Relaxed structures from a DFT study of SiH4 adsorbed on bare W(110)

They can include metastable forms and reference structures, such as a clean host or a free molecule. Learned potentials proposed many of the starting structures, and made any amorphous part.

A slab (H4SiW64), relaxed in r2SCAN+rVV10 with the first 32 atoms held:
69
Lattice="10.9511 0 0 -3.6504 10.3248 0 0 0 24" pbc="T T F"
W 0.913 1.291 5
W 3.65 1.291 5
W 6.388 1.291 5
W 9.126 1.291 5
W 0 3.872 5
W 2.738 3.872 5
W 5.476 3.872 5
W 8.213 3.872 5
W -0.913 6.453 5
W 1.825 6.453 5
W 4.563 6.453 5
W 7.301 6.453 5
W -1.825 9.034 5
W 0.913 9.034 5
W 3.65 9.034 5
W 6.388 9.034 5
W 0 0 7.235
W 2.738 0 7.235
W 5.476 0 7.235
W 8.213 0 7.235
W -0.913 2.581 7.235
W 1.825 2.581 7.235
W 4.563 2.581 7.235
W 7.301 2.581 7.235
W -1.825 5.162 7.235
W 0.913 5.162 7.235
W 3.65 5.162 7.235
W 6.388 5.162 7.235
W -2.738 7.744 7.235
W 0 7.744 7.235
W 2.738 7.744 7.235
W 5.476 7.744 7.235
W 0.909 1.293 9.481
W 3.647 1.278 9.46
W 6.379 1.295 9.483
W 9.125 1.29 9.479
W -0.002 3.875 9.477
W 2.744 3.857 9.475
W 5.47 3.887 9.473
W 8.216 3.868 9.476
W 1.834 6.449 9.482
W -0.912 6.453 9.479
W 4.567 6.466 9.459
W 7.304 6.45 9.481
W -1.826 9.031 9.484
W 0.917 9.031 9.477
W 3.646 9.037 9.478
W 6.39 9.037 9.484
W 8.215 0.003 11.641
W 1.804 2.569 11.63
W 7.32 2.582 11.637
W 10.033 2.578 11.644
W -1.821 5.165 11.644
W 0.891 5.161 11.636
W 6.407 5.171 11.628
W -0.002 7.74 11.641
W 5.474 7.746 11.625
W 8.211 7.744 11.648
W 2.728 7.752 11.644
W -3.65 10.323 11.648
W -0.912 10.319 11.625
W 1.834 10.315 11.645
W 4.572 2.566 11.705
W 3.642 5.173 11.704
H 4.903 2.35 13.494
H 3.24 5.365 13.483
Si 4.037 3.842 13.864
H 2.916 3.339 14.711
H 5.082 4.315 14.815

A slab (H4SiW64), relaxed in r2SCAN+rVV10 with the first 32 atoms held:
69
Lattice="10.9511 0 0 -3.6504 10.3248 0 0 0 24" pbc="T T F"
W 0.913 1.291 5
W 3.65 1.291 5
W 6.388 1.291 5
W 9.126 1.291 5
W 0 3.872 5
W 2.738 3.872 5
W 5.476 3.872 5
W 8.213 3.872 5
W -0.913 6.453 5
W 1.825 6.453 5
W 4.563 6.453 5
W 7.301 6.453 5
W -1.825 9.034 5
W 0.913 9.034 5
W 3.65 9.034 5
W 6.388 9.034 5
W 0 0 7.235
W 2.738 0 7.235
W 5.476 0 7.235
W 8.213 0 7.235
W -0.913 2.581 7.235
W 1.825 2.581 7.235
W 4.563 2.581 7.235
W 7.301 2.581 7.235
W -1.825 5.162 7.235
W 0.913 5.162 7.235
W 3.65 5.162 7.235
W 6.388 5.162 7.235
W -2.738 7.744 7.235
W 0 7.744 7.235
W 2.738 7.744 7.235
W 5.476 7.744 7.235
W 0.896 1.277 9.459
W 3.637 1.289 9.481
W 6.377 1.298 9.484
W 9.12 1.293 9.476
W 0.007 3.867 9.486
W 2.745 3.866 9.466
W 5.473 3.884 9.48
W 8.216 3.869 9.473
W -0.907 6.449 9.479
W 1.831 6.448 9.486
W 4.57 6.473 9.459
W 7.309 6.45 9.483
W -1.82 9.027 9.484
W 0.916 9.032 9.473
W 3.646 9.039 9.476
W 6.388 9.034 9.485
W 8.21 0.002 11.639
W 10.015 2.586 11.644
W -1.809 5.161 11.648
W 6.412 5.162 11.624
W -2.735 7.741 11.647
W 0.006 7.728 11.648
W 5.479 7.746 11.628
W 2.725 7.763 11.644
W -0.905 10.302 11.625
W 7.298 10.32 11.628
W 4.622 2.54 11.713
W 1.792 2.561 11.689
W 7.316 2.581 11.653
W 0.898 5.171 11.662
W 3.659 5.198 11.687
W 1.83 10.309 11.653
H 1.903 2.34 13.481
Si 3.121 3.6 13.543
H 3.894 5.169 13.482
H 4.548 2.588 13.552
H 3.011 3.677 15.015

A slab (H4SiW64), relaxed in r2SCAN+rVV10 with the first 32 atoms held:
69
Lattice="10.9511 0 0 -3.6504 10.3248 0 0 0 24" pbc="T T F"
W 0.913 1.291 5
W 3.65 1.291 5
W 6.388 1.291 5
W 9.126 1.291 5
W 0 3.872 5
W 2.738 3.872 5
W 5.476 3.872 5
W 8.213 3.872 5
W -0.913 6.453 5
W 1.825 6.453 5
W 4.563 6.453 5
W 7.301 6.453 5
W -1.825 9.034 5
W 0.913 9.034 5
W 3.65 9.034 5
W 6.388 9.034 5
W 0 0 7.235
W 2.738 0 7.235
W 5.476 0 7.235
W 8.213 0 7.235
W -0.913 2.581 7.235
W 1.825 2.581 7.235
W 4.563 2.581 7.235
W 7.301 2.581 7.235
W -1.825 5.162 7.235
W 0.913 5.162 7.235
W 3.65 5.162 7.235
W 6.388 5.162 7.235
W -2.738 7.744 7.235
W 0 7.744 7.235
W 2.738 7.744 7.235
W 5.476 7.744 7.235
W 0.916 1.282 9.482
W 3.65 1.29 9.472
W 6.383 1.296 9.479
W 9.125 1.29 9.485
W -0.012 3.857 9.46
W 2.726 3.873 9.483
W 5.465 3.88 9.482
W 8.208 3.874 9.479
W -0.906 6.448 9.486
W 1.831 6.449 9.459
W 4.558 6.462 9.491
W 7.302 6.45 9.473
W -1.819 9.029 9.475
W 0.915 9.028 9.487
W 6.394 9.034 9.48
W 3.659 9.051 9.462
W 5.463 0.027 11.64
W 8.213 0.002 11.63
W 1.84 2.572 11.628
W 4.56 2.587 11.645
W 7.292 2.589 11.64
W 10.036 2.574 11.629
W 9.096 5.163 11.639
W -2.72 7.728 11.638
W 5.486 7.756 11.645
W -0.903 10.318 11.643
W 7.299 10.317 11.637
W 0.887 5.14 11.699
W 3.641 5.15 11.73
W 6.386 5.158 11.658
W -0.021 7.758 11.662
W 2.729 7.798 11.697
H 5.128 6.039 12.769
H 0.689 5.158 13.494
H 2.728 7.918 13.501
Si 2.051 6.291 13.555
H 2.007 6.324 15.033

A slab (H4SiW64), relaxed in rev-vdW-DF2 with the first 32 atoms held:
69
Lattice="10.9873 0 0 -3.6624 10.3589 0 0 0 24.0792" pbc="T T F"
W 0.916 1.295 5.016
W 3.662 1.295 5.016
W 6.409 1.295 5.016
W 9.156 1.295 5.016
W 0 3.885 5.016
W 2.747 3.885 5.016
W 5.494 3.885 5.016
W 8.24 3.885 5.016
W -0.916 6.474 5.016
W 1.831 6.474 5.016
W 4.578 6.474 5.016
W 7.325 6.474 5.016
W -1.831 9.064 5.016
W 0.916 9.064 5.016
W 3.662 9.064 5.016
W 6.409 9.064 5.016
W 0 0 7.259
W 2.747 0 7.259
W 5.494 0 7.259
W 8.24 0 7.259
W -0.916 2.59 7.259
W 1.831 2.59 7.259
W 4.578 2.59 7.259
W 7.325 2.59 7.259
W -1.831 5.179 7.259
W 0.916 5.179 7.259
W 3.662 5.179 7.259
W 6.409 5.179 7.259
W -2.747 7.77 7.259
W 0 7.77 7.259
W 2.747 7.77 7.259
W 5.494 7.77 7.259
W 0.909 1.297 9.503
W 3.644 1.282 9.485
W 6.396 1.295 9.509
W 9.144 1.303 9.512
W 0.003 3.882 9.502
W 2.754 3.88 9.513
W 5.501 3.879 9.492
W 8.236 3.897 9.509
W -0.908 6.471 9.51
W 1.837 6.47 9.508
W 4.585 6.47 9.513
W 7.331 6.496 9.485
W -1.832 9.064 9.513
W 0.921 9.057 9.511
W 3.665 9.062 9.502
W 6.405 9.07 9.503
W 10.983 0.003 11.672
W 7.387 2.546 11.741
W -0.899 2.592 11.685
W 1.808 2.593 11.677
W 4.543 2.569 11.717
W -1.805 5.184 11.657
W 0.931 5.179 11.682
W 3.647 5.19 11.692
W 6.417 5.22 11.717
W -2.743 7.776 11.662
W 0.003 7.767 11.681
W 2.753 7.755 11.682
W 5.483 7.79 11.677
W 1.835 10.333 11.657
W 4.581 10.343 11.685
W -0.921 10.353 11.662
H 4.657 2.345 13.52
H 6.669 5.187 13.52
H 7.306 2.604 13.597
Si 5.879 3.612 13.585
H 5.753 3.701 15.065

A slab (H4SiW64), relaxed in vdW-DF2 with the first 32 atoms held:
69
Lattice="11.2424 0 0 -3.7475 10.5994 0 0 0 24.6384" pbc="T T F"
W 0.937 1.325 5.133
W 3.747 1.325 5.133
W 6.558 1.325 5.133
W 9.369 1.325 5.133
W 0 3.975 5.133
W 2.811 3.975 5.133
W 5.622 3.975 5.133
W 8.431 3.975 5.133
W -0.937 6.625 5.133
W 1.873 6.625 5.133
W 4.684 6.625 5.133
W 7.495 6.625 5.133
W -1.874 9.274 5.133
W 0.937 9.274 5.133
W 3.747 9.274 5.133
W 6.558 9.274 5.133
W 0 0 7.427
W 2.811 0 7.427
W 5.622 0 7.427
W 8.431 0 7.427
W -0.937 2.65 7.427
W 1.873 2.65 7.427
W 4.684 2.65 7.427
W 7.495 2.65 7.427
W -1.874 5.299 7.427
W 0.937 5.299 7.427
W 3.747 5.299 7.427
W 6.558 5.299 7.427
W -2.811 7.95 7.427
W 0 7.95 7.427
W 2.811 7.95 7.427
W 5.622 7.95 7.427
W 0.93 1.327 9.726
W 3.73 1.313 9.709
W 6.544 1.328 9.738
W 9.355 1.334 9.735
W 0.003 3.972 9.723
W 2.819 3.968 9.737
W 5.63 3.969 9.726
W 8.424 3.987 9.738
W -0.929 6.622 9.734
W 1.879 6.621 9.73
W 4.694 6.619 9.736
W 7.5 6.645 9.709
W -1.874 9.275 9.737
W 0.942 9.268 9.734
W 3.751 9.273 9.723
W 6.554 9.28 9.726
W 11.238 0.003 11.946
W -1.845 5.309 11.927
W -2.806 7.958 11.935
W -0.943 10.592 11.935
W 1.874 10.57 11.927
W 4.645 2.632 12.009
W 7.574 2.594 12.024
W -0.918 2.654 11.957
W 1.856 2.653 11.95
W 0.953 5.299 11.956
W 3.724 5.317 11.961
W 6.561 5.343 12.009
W 0.003 7.947 11.956
W 2.817 7.934 11.956
W 5.612 7.965 11.95
W 4.687 10.58 11.957
H 4.818 2.433 13.832
H 6.809 5.246 13.832
H 7.406 2.714 13.917
Si 6.023 3.691 13.91
H 5.867 3.801 15.374

A slab (H4SiW64), relaxed in RPBE with the first 32 atoms held:
69
Lattice="11.0749 0 0 -3.6916 10.4415 0 0 0 24.2712" pbc="T T F"
W 0.923 1.306 5.057
W 3.691 1.306 5.057
W 6.46 1.306 5.057
W 9.229 1.306 5.057
W 0 3.916 5.057
W 2.769 3.916 5.057
W 5.538 3.916 5.057
W 8.306 3.916 5.057
W -0.923 6.526 5.057
W 1.846 6.526 5.057
W 4.615 6.526 5.057
W 7.383 6.526 5.057
W -1.846 9.136 5.057
W 0.923 9.136 5.057
W 3.691 9.136 5.057
W 6.46 9.136 5.057
W 0 0 7.317
W 2.769 0 7.317
W 5.538 0 7.317
W 8.306 0 7.317
W -0.923 2.61 7.317
W 1.846 2.61 7.317
W 4.615 2.61 7.317
W 7.384 2.61 7.317
W -1.846 5.22 7.317
W 0.923 5.22 7.317
W 3.691 5.22 7.317
W 6.46 5.22 7.317
W -2.769 7.831 7.317
W 0 7.831 7.317
W 2.769 7.831 7.317
W 5.538 7.831 7.317
W 0.916 1.308 9.582
W 3.674 1.292 9.564
W 6.446 1.305 9.588
W 9.216 1.315 9.592
W 0.002 3.913 9.58
W 2.776 3.91 9.593
W 5.546 3.909 9.572
W 8.302 3.93 9.588
W -0.914 6.523 9.589
W 1.852 6.521 9.586
W 4.622 6.52 9.593
W 7.39 6.547 9.564
W -1.847 9.137 9.591
W 0.928 9.129 9.589
W 3.694 9.135 9.58
W 6.455 9.142 9.582
W -1.821 5.224 11.749
W 1.851 10.417 11.749
W 11.071 0.003 11.763
W -0.908 2.613 11.778
W 1.823 2.614 11.769
W 4.58 2.589 11.817
W 7.442 2.568 11.843
W 0.94 5.22 11.772
W 3.676 5.232 11.787
W 6.469 5.261 11.817
W -2.766 7.837 11.752
W 0.004 7.828 11.771
W 2.775 7.816 11.772
W 5.526 7.851 11.769
W -0.927 10.437 11.752
W 4.617 10.427 11.778
H 4.681 2.389 13.629
H 6.693 5.232 13.629
H 7.363 2.625 13.7
Si 5.927 3.641 13.686
H 5.81 3.723 15.172

A slab (H4SiW64), relaxed in rev-vdW-DF2 with the first 32 atoms held:
69
Lattice="10.9873 0 0 -3.6624 10.3589 0 0 0 24.0792" pbc="T T F"
W 0.916 1.295 5.016
W 3.662 1.295 5.016
W 6.409 1.295 5.016
W 9.156 1.295 5.016
W 0 3.885 5.016
W 2.747 3.885 5.016
W 5.494 3.885 5.016
W 8.24 3.885 5.016
W -0.916 6.474 5.016
W 1.831 6.474 5.016
W 4.578 6.474 5.016
W 7.325 6.474 5.016
W -1.831 9.064 5.016
W 0.916 9.064 5.016
W 3.662 9.064 5.016
W 6.409 9.064 5.016
W 0 0 7.259
W 2.747 0 7.259
W 5.494 0 7.259
W 8.24 0 7.259
W -0.916 2.59 7.259
W 1.831 2.59 7.259
W 4.578 2.59 7.259
W 7.325 2.59 7.259
W -1.831 5.179 7.259
W 0.916 5.179 7.259
W 3.662 5.179 7.259
W 6.409 5.179 7.259
W -2.747 7.77 7.259
W 0 7.77 7.259
W 2.747 7.77 7.259
W 5.494 7.77 7.259
W 0.92 1.286 9.51
W 3.662 1.295 9.499
W 6.405 1.3 9.506
W 9.155 1.295 9.513
W -0.012 3.87 9.486
W 2.735 3.885 9.509
W 5.483 3.892 9.509
W 8.235 3.887 9.507
W -0.908 6.469 9.514
W 1.837 6.47 9.485
W 4.572 6.483 9.518
W 7.327 6.472 9.5
W -1.825 9.058 9.504
W 0.919 9.059 9.514
W 3.671 9.081 9.488
W 6.415 9.064 9.507
W 5.483 0.028 11.672
W 8.242 0.006 11.664
W 1.843 2.578 11.659
W 4.573 2.596 11.676
W 7.316 2.598 11.674
W 10.068 2.58 11.663
W 0.888 5.155 11.729
W 6.411 5.174 11.687
W 9.127 5.177 11.671
W -2.729 7.755 11.671
W -0.02 7.783 11.692
W 2.739 7.828 11.726
W 5.505 7.789 11.675
W -0.905 10.352 11.676
W 7.324 10.351 11.671
W 3.658 5.165 11.755
H 5.149 6.051 12.808
H 0.707 5.159 13.536
H 2.756 7.938 13.54
Si 2.072 6.301 13.594
H 2.029 6.334 15.082

A slab (H4SiW64), relaxed in vdW-DF2 with the first 32 atoms held:
69
Lattice="11.2424 0 0 -3.7475 10.5994 0 0 0 24.6384" pbc="T T F"
W 0.937 1.325 5.133
W 3.747 1.325 5.133
W 6.558 1.325 5.133
W 9.369 1.325 5.133
W 0 3.975 5.133
W 2.811 3.975 5.133
W 5.622 3.975 5.133
W 8.431 3.975 5.133
W -0.937 6.625 5.133
W 1.873 6.625 5.133
W 4.684 6.625 5.133
W 7.495 6.625 5.133
W -1.874 9.274 5.133
W 0.937 9.274 5.133
W 3.747 9.274 5.133
W 6.558 9.274 5.133
W 0 0 7.427
W 2.811 0 7.427
W 5.622 0 7.427
W 8.431 0 7.427
W -0.937 2.65 7.427
W 1.873 2.65 7.427
W 4.684 2.65 7.427
W 7.495 2.65 7.427
W -1.874 5.299 7.427
W 0.937 5.299 7.427
W 3.747 5.299 7.427
W 6.558 5.299 7.427
W -2.811 7.95 7.427
W 0 7.95 7.427
W 2.811 7.95 7.427
W 5.622 7.95 7.427
W 0.94 1.317 9.735
W 3.748 1.325 9.722
W 6.555 1.33 9.729
W 9.368 1.325 9.737
W -0.012 3.963 9.711
W 2.794 3.976 9.733
W 5.611 3.983 9.733
W 8.428 3.977 9.728
W -0.927 6.616 9.736
W 1.883 6.619 9.725
W 4.677 6.638 9.743
W 7.498 6.621 9.721
W -1.871 9.271 9.726
W 0.944 9.269 9.737
W 3.753 9.291 9.713
W 6.561 9.275 9.734
W 5.615 0.021 11.947
W 8.433 0.003 11.94
W 1.883 2.644 11.93
W 10.301 2.643 11.939
W 4.681 2.65 11.949
W 7.486 2.658 11.948
W 9.346 5.297 11.943
W -2.798 7.938 11.942
W -0.038 7.976 11.949
W 5.628 7.978 11.946
W 7.493 10.596 11.949
W 2.818 -0.001 11.95
W 0.913 5.29 12.026
W 3.762 5.268 12.04
W 6.574 5.287 11.958
W 2.782 8.006 12.024
H 5.291 6.156 13.08
H 0.83 5.384 13.871
Si 2.293 6.321 13.933
H 2.748 7.994 13.873
H 2.269 6.341 15.412

A slab (H4SiW64), relaxed in RPBE with the first 32 atoms held:
69
Lattice="11.0749 0 0 -3.6916 10.4415 0 0 0 24.2712" pbc="T T F"
W 0.923 1.306 5.057
W 3.691 1.306 5.057
W 6.46 1.306 5.057
W 9.229 1.306 5.057
W 0 3.916 5.057
W 2.769 3.916 5.057
W 5.538 3.916 5.057
W 8.306 3.916 5.057
W -0.923 6.526 5.057
W 1.846 6.526 5.057
W 4.615 6.526 5.057
W 7.383 6.526 5.057
W -1.846 9.136 5.057
W 0.923 9.136 5.057
W 3.691 9.136 5.057
W 6.46 9.136 5.057
W 0 0 7.317
W 2.769 0 7.317
W 5.538 0 7.317
W 8.306 0 7.317
W -0.923 2.61 7.317
W 1.846 2.61 7.317
W 4.615 2.61 7.317
W 7.384 2.61 7.317
W -1.846 5.22 7.317
W 0.923 5.22 7.317
W 3.691 5.22 7.317
W 6.46 5.22 7.317
W -2.769 7.831 7.317
W 0 7.831 7.317
W 2.769 7.831 7.317
W 5.538 7.831 7.317
W 0.926 1.297 9.589
W 3.691 1.305 9.578
W 6.455 1.311 9.585
W 9.228 1.305 9.591
W -0.013 3.9 9.565
W 2.756 3.917 9.589
W 5.526 3.924 9.589
W 8.299 3.919 9.586
W -0.915 6.52 9.593
W 1.852 6.522 9.565
W 4.608 6.535 9.597
W 7.385 6.523 9.579
W -1.839 9.131 9.583
W 0.927 9.13 9.594
W 6.466 9.136 9.586
W 3.7 9.154 9.567
W 5.527 0.028 11.764
W 8.307 0.004 11.755
W 1.858 2.6 11.752
W 4.61 2.617 11.769
W 7.374 2.619 11.764
W 10.148 2.602 11.754
W 0.895 5.196 11.829
W 6.459 5.217 11.783
W 9.199 5.219 11.763
W -2.75 7.816 11.762
W -0.021 7.846 11.787
W 5.549 7.85 11.768
W 2.762 7.89 11.827
W -0.912 10.434 11.768
W 7.382 10.434 11.762
W 3.685 5.208 11.856
H 5.186 6.093 12.901
H 0.716 5.213 13.642
H 2.755 8.004 13.647
Si 2.083 6.356 13.697
H 2.038 6.39 15.188
